Relaxed structures: I4/m XeIF7(112) on F-43m CdS(110)

1 cell of XeIF7(112) on 3 of CdS(110), with [11-1] along [1-1-2]; the film is strained by −3.2% and −3.4% in the plane and +2.8% along its normal. The learned potential PET-MAD placed the film on the substrate, for up to three pairs of terminations. DFT then relaxed up to 6 Å on each side of the interface, with the rest of the substrate held and the rest of the film rigid, and the same atoms of each slab alone.

The strained slab of I4/m XeIF7(112) alone (70 F, 10 I and 10 Xe atoms), relaxed in r2SCAN+rVV10:
90
Lattice="4.1451 5.862 0 -8.2902 5.862 0 0 0 33.6" pbc="T T F"
F -7.621 6.325 7.456
F -3.75 3.119 8.009
F 0.084 4.531 7.961
F -1.334 2.053 8.103
F -3.135 5.484 8.127
F -5.485 4.978 8.407
F 2.643 3.764 8.592
I 0.452 1.884 8.709
Xe 0.345 6.042 9.248
Xe -3.821 9.046 9.183
I -3.961 4.407 9.382
F -0.333 0.517 9.677
F -6.316 7.127 9.677
F -1.971 8.43 9.757
F -2.144 4.169 9.891
F 0.037 2.842 10.298
F -3.95 6.068 10.327
F 0.588 7.596 10.54
F -6.075 4.67 11.639
F -1.594 6.218 11.728
F -5.834 9.07 11.868
F 3.029 5.548 12.07
F -3.394 8.098 12.16
F -3.556 3.884 12.4
F 0.689 5.017 12.361
I -1.577 7.869 12.673
Xe -1.747 3.223 13.01
Xe -5.875 6.152 13.002
I 2.224 4.432 13.308
F 0.072 2.559 13.615
F -0.006 7.268 13.58
F -4.218 10.066 13.794
F -2.414 6.788 13.921
F -1.829 9.099 14.107
F 2.209 6.062 14.277
F -5.69 7.633 14.381
F 0.093 4.651 15.453
F -7.787 6.218 15.536
F -3.76 3.187 15.697
F -3.167 5.509 15.895
F -1.367 2.221 16.027
F 2.661 3.894 16.24
F -5.575 5.015 16.223
I 0.485 1.992 16.499
Xe 0.299 6.138 16.824
Xe -3.821 9.079 16.84
I -4.004 4.418 17.127
F -6.234 7.254 17.399
F -2.01 8.408 17.434
F -2.155 4.19 17.613
F -0.351 0.912 17.74
F 0.233 3.223 17.926
F -4.018 6.048 18.096
F 0.518 7.619 18.2
F -6.134 4.637 19.272
F -1.579 6.205 19.355
F -5.842 9.035 19.516
F 3.041 5.495 19.714
F -3.449 8.069 19.846
F 0.632 5.001 20.042
F -3.566 3.88 20.059
I -1.597 7.84 20.317
Xe -5.928 6.125 20.643
Xe -1.758 3.203 20.659
I 2.204 4.396 20.961
F 0.055 2.52 21.271
F -0.043 7.256 21.268
F -4.261 10.034 21.497
F -2.403 6.716 21.584
F -1.816 9.074 21.769
F 2.211 6.04 21.941
F -5.723 7.614 22.012
F 0.003 4.617 23.117
F -3.485 3.61 23.292
F -7.847 6.195 23.335
F -1.374 2.213 23.824
F 2.578 3.843 23.895
F -5.487 5.13 23.937
F -3.179 5.917 24.143
I 0.459 1.993 24.305
Xe 0.232 6.186 24.397
Xe -3.857 9.118 24.469
I -4 4.443 24.937
F -2.028 8.542 25.08
F -6.27 7.298 25.252
F -0.33 0.897 25.588
F 0.254 3.287 25.697
F -2.241 4.248 25.659
F 0.483 7.713 25.683
F -4.365 5.71 26.334
